Relaxed crystal structures

KVO2(SO4)·3H2O (P21), relaxed in r2SCAN+rVV10:
{"group": "P2_1", "cell": {"a": 6.181, "b": 9.509, "c": 6.465, "beta": 107.29}, "sites": [["K", "2a", 0.194, 0.0004, 0.1856], ["V", "2a", 0.1175, 0.3461, 0.3749], ["H", "2a", 0.0401, 0.1153, 0.6588], ["H", "2a", 0.1828, 0.6208, 0.2594], ["H", "2a", 0.2696, 0.5591, 0.6953], ["H", "2a", 0.3118, 0.4215, 0.8226], ["H", "2a", 0.391, 0.6919, 0.0745], ["H", "2a", 0.4732, 0.2005, 0.6848], ["S", "2a", 0.4181, 0.8527, 0.7324], ["O", "2a", 0.0429, 0.2907, 0.1289], ["O", "2a", 0.0555, 0.5598, 0.2736], ["O", "2a", 0.1882, 0.2015, 0.5207], ["O", "2a", 0.1824, 0.8713, 0.5792], ["O", "2a", 0.206, 0.465, 0.6957], ["O", "2a", 0.3757, 0.7173, 0.2149], ["O", "2a", 0.4347, 0.402, 0.4014], ["O", "2a", 0.4578, 0.7037, 0.7877], ["O", "2a", 0.4519, 0.9418, 0.9215]]}

VO(AsO4)·3H2O (P-4), relaxed in r2SCAN+rVV10:
{"group": "P-4", "cell": {"a": 6.39, "c": 8.459}, "sites": [["As", "1a", 0, 0, 0], ["As", "1c", 0.5, 0.5, 0], ["V", "2g", 0, 0.5, 0.0818], ["O", "2g", 0, 0.5, 0.8956], ["O", "2g", 0, 0.5, 0.3364], ["O", "4h", 0.9626, 0.2055, 0.1219], ["O", "4h", 0.2925, 0.4652, 0.1208], ["O", "4h", 0.1374, 0.2447, 0.5581], ["H", "4h", 0.0962, 0.4255, 0.4064], ["H", "4h", 0.9874, 0.2146, 0.5575], ["H", "4h", 0.1882, 0.2241, 0.6647]]}

V2O5·3H2O (C2), relaxed in r2SCAN+rVV10:
{"group": "C2", "cell": {"a": 11.555, "b": 3.623, "c": 17.437, "beta": 77.78}, "sites": [["V", "4c", 0.9058, 0, 0.0908], ["V", "4c", 0.1972, -0.0002, 0.092], ["O", "4c", 0.3731, 0, 0.0735], ["O", "4c", 0.0633, 0, 0.0537], ["O", "4c", 0.7391, -0.0001, 0.068], ["O", "4c", 0.8929, 0.0005, 0.1818], ["O", "4c", 0.1527, -0.0004, 0.1824], ["O", "4c", 0.972, 0.0377, 0.3384], ["O", "4c", 0.1465, 0.501, 0.3239], ["O", "4c", 0.2639, 0.5443, 0.4429], ["H", "4c", 1.0361, 0.2287, 0.3341], ["H", "4c", 0.9429, 0.0535, 0.2906], ["H", "4c", 0.0967, 0.7203, 0.328], ["H", "4c", 0.1844, 0.5096, 0.3694], ["H", "4c", 0.3454, 0.5423, 0.4114], ["H", "4c", 0.2568, 0.341, 0.4813]]}

V2O5·3H2O (C2), relaxed in r2SCAN+rVV10:
{"group": "C2", "cell": {"a": 11.393, "b": 3.621, "c": 16.843, "beta": 97.7}, "sites": [["V", "4c", 0.0884, 0, 0.1615], ["V", "4c", 0.3763, -0.001, 0.1483], ["O", "4c", 0.245, 0.0032, 0.1977], ["O", "4c", 0.9133, 0.0004, 0.1719], ["O", "4c", 0.5504, 0.0009, 0.1788], ["O", "4c", 0.0876, 0.0005, 0.069], ["O", "4c", 0.3396, -0.0005, 0.0559], ["O", "4c", 0.0734, 0.0142, 0.3136], ["O", "4c", 0.9049, 0.5345, 0.3392], ["O", "4c", 0.2451, 0.0495, 0.4419], ["H", "4c", 0.9608, 0.7358, 0.3305], ["H", "4c", 0.8386, 0.5509, 0.2962], ["H", "4c", 0.0225, 0.2268, 0.3201], ["H", "4c", 0.1361, 0.0205, 0.36], ["H", "4c", 0.3168, 0.0439, 0.4152], ["H", "4c", 0.2505, 0.8454, 0.4811]]}

V2O5·3H2O (C2), relaxed in r2SCAN+rVV10:
{"group": "C2", "cell": {"a": 11.498, "b": 3.589, "c": 16.539, "beta": 104.58}, "sites": [["V", "4c", 0.8879, 0.0002, 0.1055], ["V", "4c", 0.205, 0, 0.1597], ["O", "4c", 0.848, 0.0003, 0.0071], ["O", "4c", 0.2258, -0.0008, 0.2582], ["O", "4c", 0.0476, -0.002, 0.1243], ["O", "4c", 0.7298, -0.0003, 0.1355], ["O", "4c", 0.3657, -0.0003, 0.1327], ["O", "4c", 0.966, -0.0138, 0.2639], ["O", "4c", 0.9555, 0.471, 0.3828], ["O", "4c", 0.1646, 0.5064, 0.4981], ["H", "4c", 0.9555, 0.1857, 0.3031], ["H", "4c", 0.0518, 0.9836, 0.2683], ["H", "4c", 0.9494, 0.6798, 0.3437], ["H", "4c", 0.0369, 0.4856, 0.4212], ["H", "4c", 0.1344, 0.4914, 0.5489], ["H", "4c", 0.2229, 0.3023, 0.5002]]}

V2O5·3H2O (P1), relaxed in r2SCAN+rVV10:
{"group": "P1", "cell": {"a": 6.064, "b": 3.588, "c": 22.887, "alpha": 90.77, "beta": 84.62, "gamma": 107.04}, "sites": [["V", "1a", 0.6774, 0.8216, 0.0684], ["V", "1a", 0.2569, 0.1166, 0.1054], ["V", "1a", 0.3336, 0.1389, 0.9211], ["V", "1a", 0.7543, 0.8438, 0.8842], ["V", "1a", 0.1771, 0.1246, 0.4737], ["V", "1a", 0.5934, 0.8234, 0.4411], ["O", "1a", 0.6955, 0.8247, -0.0009], ["O", "1a", 0.2057, 0.0967, 0.1746], ["O", "1a", 0.9761, 0.9712, 0.0817], ["O", "1a", 0.3316, 0.6517, 0.0885], ["O", "1a", 0.6044, 0.2868, 0.087], ["O", "1a", 0.3158, 0.1363, 0.9902], ["O", "1a", 0.8078, 0.8638, 0.815], ["O", "1a", 0.0345, -0.0151, 0.908], ["O", "1a", 0.6789, 0.3078, 0.9008], ["O", "1a", 0.4061, 0.6726, 0.9021], ["O", "1a", 0.8891, -0.0259, 0.4548], ["O", "1a", 0.1444, 0.1103, 0.5429], ["O", "1a", 0.6166, 0.8246, 0.3717], ["O", "1a", 0.5283, 0.2952, 0.4598], ["O", "1a", 0.2501, 0.658, 0.4572], ["O", "1a", 0.6725, 0.8151, 0.1779], ["O", "1a", 0.5555, 0.2485, 0.2649], ["O", "1a", 0.9565, 0.5104, 0.3187], ["O", "1a", 0.2303, 0.15, 0.3611], ["O", "1a", 0.3326, 0.1156, 0.8104], ["O", "1a", 0.4721, 0.6655, 0.7272], ["O", "1a", 0.1672, 0.5669, 0.6469], ["O", "1a", 0.8221, 0.8994, 0.6432], ["O", "1a", 0.5484, 0.8495, 0.5561], ["H", "1a", 0.6104, 0.9872, 0.2044], ["H", "1a", 0.8375, 0.897, 0.1821], ["H", "1a", 0.5581, 0.4573, 0.2376], ["H", "1a", 0.7113, 0.3252, 0.2782], ["H", "1a", 0.8364, 0.5075, 0.3497], ["H", "1a", 1.0468, 0.3462, 0.3333], ["H", "1a", 0.3687, 0.2308, 0.3329], ["H", "1a", 0.1438, 0.8972, 0.3453], ["H", "1a", 0.3915, 0.3431, 0.7832], ["H", "1a", 0.1666, 0.0306, 0.8075], ["H", "1a", 0.4463, 0.8614, 0.7552], ["H", "1a", 0.3483, 0.6221, 0.7004], ["H", "1a", 0.2641, 0.6102, 0.6098], ["H", "1a", 0.0517, 0.309, 0.6446], ["H", "1a", 0.7118, 0.8191, 0.6785], ["H", "1a", 0.9365, 0.7542, 0.6435], ["H", "1a", 0.6693, 0.867, 0.5832], ["H", "1a", 0.5214, 1.1021, 0.558]]}

V2O5·3H2O (P1), relaxed in r2SCAN+rVV10:
{"group": "P1", "cell": {"a": 6.054, "b": 3.597, "c": 22.59, "alpha": 90.86, "beta": 93.19, "gamma": 107.71}, "sites": [["V", "1a", 0.1474, 0.0737, 0.1177], ["V", "1a", 0.7214, 0.3533, 0.1082], ["V", "1a", 0.8594, 0.9004, 0.8796], ["V", "1a", 0.2824, 0.6204, 0.8876], ["V", "1a", 0.6409, 0.5268, 0.4753], ["V", "1a", 0.0349, 0.2262, 0.4408], ["O", "1a", 0.4507, 0.2223, 0.1443], ["O", "1a", 0.7936, 0.893, 0.1254], ["O", "1a", 0.0634, 0.5321, 0.1301], ["O", "1a", 0.165, 0.0777, 0.0491], ["O", "1a", 0.6666, 0.3193, 0.0397], ["O", "1a", 0.5573, 0.7487, 0.8534], ["O", "1a", 0.2094, 0.0791, 0.8697], ["O", "1a", 0.9395, 0.4397, 0.8653], ["O", "1a", 0.8458, 0.8992, 0.9481], ["O", "1a", 0.3327, 0.6521, 0.956], ["O", "1a", 0.3369, 0.3793, 0.4572], ["O", "1a", 0.6536, 0.5371, 0.545], ["O", "1a", 1.0169, 0.2174, 0.3703], ["O", "1a", 0.9821, 0.7018, 0.4599], ["O", "1a", 0.7024, 0.0577, 0.4584], ["O", "1a", 0.0949, 0.0724, 0.2246], ["O", "1a", 0.765, 0.4295, 0.2531], ["O", "1a", 0.3297, 0.8482, 0.3164], ["O", "1a", 0.6148, 0.4922, 0.3651], ["O", "1a", 0.9085, 0.871, 0.7628], ["O", "1a", 0.2712, 0.5107, 0.7499], ["O", "1a", 0.7427, 0.0122, 0.6524], ["O", "1a", 0.3918, 0.3364, 0.6437], ["O", "1a", 0.0594, 0.2889, 0.5604], ["H", "1a", 0.8585, 0.6794, 0.2375], ["H", "1a", 0.625, 0.3383, 0.2269], ["H", "1a", 1.0098, 0.2457, 0.2379], ["H", "1a", 0.2012, 0.0426, 0.2571], ["H", "1a", 0.4081, 0.0886, 0.3408], ["H", "1a", 0.1925, 0.7042, 0.336], ["H", "1a", 0.5239, 0.6529, 0.3472], ["H", "1a", 0.7181, 0.4771, 0.334], ["H", "1a", 0.1665, 0.2631, 0.7633], ["H", "1a", 0.4074, 0.5889, 0.7778], ["H", "1a", -0.0028, 0.6911, 0.7567], ["H", "1a", 0.845, 0.9125, 0.7233], ["H", "1a", 0.6291, 0.7585, 0.6404], ["H", "1a", 0.8415, 0.0896, 0.6191], ["H", "1a", 0.5085, 0.1979, 0.6478], ["H", "1a", 0.3441, 0.377, 0.6839], ["H", "1a", 0.1994, 0.308, 0.5867], ["H", "1a", 0.0438, 0.5483, 0.5614]]}

V2O5·3H2O (P1), relaxed in r2SCAN+rVV10:
{"group": "P1", "cell": {"a": 6.022, "b": 3.594, "c": 23.802, "alpha": 87.95, "beta": 97.15, "gamma": 107.59}, "sites": [["V", "1a", 0.1714, 0.0434, 0.112], ["V", "1a", 0.7452, 0.3287, 0.1027], ["V", "1a", 0.831, 0.9227, 0.8838], ["V", "1a", 0.2557, 0.6384, 0.8918], ["V", "1a", 0.5049, 0.6246, 0.4963], ["V", "1a", 0.8919, 0.327, 0.4604], ["O", "1a", 0.4812, 0.1934, 0.1373], ["O", "1a", 0.8204, 0.8642, 0.1196], ["O", "1a", 0.0922, 0.5011, 0.1243], ["O", "1a", 0.1731, 0.0604, 0.0466], ["O", "1a", 0.6761, 0.3096, 0.0374], ["O", "1a", 0.5225, 0.7749, 0.8588], ["O", "1a", 0.1797, 0.102, 0.8747], ["O", "1a", 0.9078, 0.4643, 0.8704], ["O", "1a", 0.8324, 0.9073, 0.9493], ["O", "1a", 0.3217, 0.6559, 0.9572], ["O", "1a", 0.1927, 0.4737, 0.4843], ["O", "1a", 0.5469, 0.6288, 0.5627], ["O", "1a", 0.888, 0.342, 0.3936], ["O", "1a", 0.8363, 0.796, 0.4775], ["O", "1a", 0.5609, 0.1572, 0.478], ["O", "1a", 0.1351, 0.0144, 0.2189], ["O", "1a", 0.7963, 0.3602, 0.2377], ["O", "1a", 0.4721, 0.1777, 0.309], ["O", "1a", 0.4097, 0.6132, 0.3892], ["O", "1a", 0.8526, 0.9195, 0.7732], ["O", "1a", 0.2098, 0.5628, 0.7601], ["O", "1a", 0.6589, 0.0709, 0.6683], ["O", "1a", 0.3071, 0.3987, 0.6586], ["O", "1a", 0.9419, 0.3674, 0.5824], ["H", "1a", 0.9069, 0.6205, 0.2314], ["H", "1a", 0.666, 0.3184, 0.2075], ["H", "1a", 0.036, 0.1789, 0.2239], ["H", "1a", 0.2596, 0.0717, 0.2512], ["H", "1a", 0.6208, 0.2589, 0.2922], ["H", "1a", 0.4758, 0.9636, 0.3354], ["H", "1a", 0.4483, 0.4397, 0.3629], ["H", "1a", 0.2394, 0.5303, 0.3854], ["H", "1a", 0.1078, 0.3117, 0.7727], ["H", "1a", 0.3539, 0.6327, 0.7862], ["H", "1a", 0.9426, 0.7443, 0.767], ["H", "1a", 0.7773, 0.9668, 0.7356], ["H", "1a", 0.5437, 0.8197, 0.6562], ["H", "1a", 0.7524, 0.1629, 0.6368], ["H", "1a", 0.4248, 0.2573, 0.6629], ["H", "1a", 0.2681, 0.4343, 0.6966], ["H", "1a", 0.0934, 0.3877, 0.6056], ["H", "1a", 0.9282, 0.6286, 0.581]]}

V2O5·3H2O (P1), relaxed in r2SCAN:
{"group": "P1", "cell": {"a": 6.063, "b": 3.601, "c": 24.379, "alpha": 89.04, "beta": 85.29, "gamma": 107.48}, "sites": [["V", "1a", 0.078, 0.0207, 0.1111], ["V", "1a", 0.6585, 0.3041, 0.1108], ["V", "1a", 0.9295, 0.9679, 0.8795], ["V", "1a", 0.3484, 0.6812, 0.8866], ["V", "1a", 0.5606, 0.301, 0.3366], ["V", "1a", 0.9779, 0.0163, 0.3025], ["O", "1a", 0.3573, 0.1565, 0.1374], ["O", "1a", 0.7261, 0.8392, 0.1272], ["O", "1a", 0.9954, 0.477, 0.1264], ["O", "1a", 0.1285, 0.0536, 0.0473], ["O", "1a", 0.6573, 0.3111, 0.047], ["O", "1a", 0.6437, 0.8277, 0.8552], ["O", "1a", 0.2854, 0.1494, 0.8703], ["O", "1a", 0.0186, 0.514, 0.8665], ["O", "1a", 0.8749, 0.9326, 0.9432], ["O", "1a", 0.357, 0.678, 0.9502], ["O", "1a", 0.2718, 0.1584, 0.3172], ["O", "1a", 0.5146, 0.2703, 0.4016], ["O", "1a", 1.0019, 0.0297, 0.2373], ["O", "1a", 0.9068, 0.4784, 0.3198], ["O", "1a", 0.6332, 0.8408, 0.3211], ["O", "1a", 0.6004, 0.3502, 0.2308], ["O", "1a", 0.9724, 0.989, 0.4097], ["O", "1a", 0.8556, 0.408, 0.4905], ["O", "1a", 0.1381, 0.5356, 0.5719], ["O", "1a", 0.4734, 0.2129, 0.5599], ["O", "1a", 0.9358, 0.1615, 0.6692], ["O", "1a", 0.6053, 0.4921, 0.6576], ["O", "1a", 0.0536, 0.0076, 0.7707], ["O", "1a", 0.4156, 0.6535, 0.756], ["H", "1a", 0.4445, 0.2922, 0.2196], ["H", "1a", 0.6755, 0.6208, 0.2193], ["H", "1a", 0.9142, 0.156, 0.4351], ["H", "1a", 0.1387, 0.0734, 0.4119], ["H", "1a", 0.7005, 0.3278, 0.5111], ["H", "1a", 0.8653, 0.6255, 0.4649], ["H", "1a", 0.2535, 0.3996, 0.5612], ["H", "1a", 0.0348, 0.5013, 0.5419], ["H", "1a", 0.3584, 0.9518, 0.5654], ["H", "1a", 0.5179, 0.2976, 0.5968], ["H", "1a", 0.8327, 0.9127, 0.6579], ["H", "1a", 0.0228, 0.2992, 0.6351], ["H", "1a", 0.7107, 0.3486, 0.6689], ["H", "1a", 0.5179, 0.5327, 0.6915], ["H", "1a", 0.1504, 0.8375, 0.7649], ["H", "1a", 0.0085, 0.0579, 0.7341], ["H", "1a", 0.3023, 0.4003, 0.7685], ["H", "1a", 0.5367, 0.7113, 0.7812]]}

Li3VO4 (Pmn21), relaxed in r2SCAN+rVV10:
{"group": "Pmn2_1", "cell": {"a": 6.263, "b": 5.392, "c": 4.896}, "sites": [["Li", "4b", 0.2475, 0.3325, 0.987], ["Li", "2a", 0.5, 0.8315, 0.9865], ["V", "2a", 0, 0.8306, -0.0041], ["O", "4b", 0.2255, 0.68, 0.8861], ["O", "2a", 0, 0.1327, 0.8876], ["O", "2a", 0.5, 0.1721, 0.8449]]}
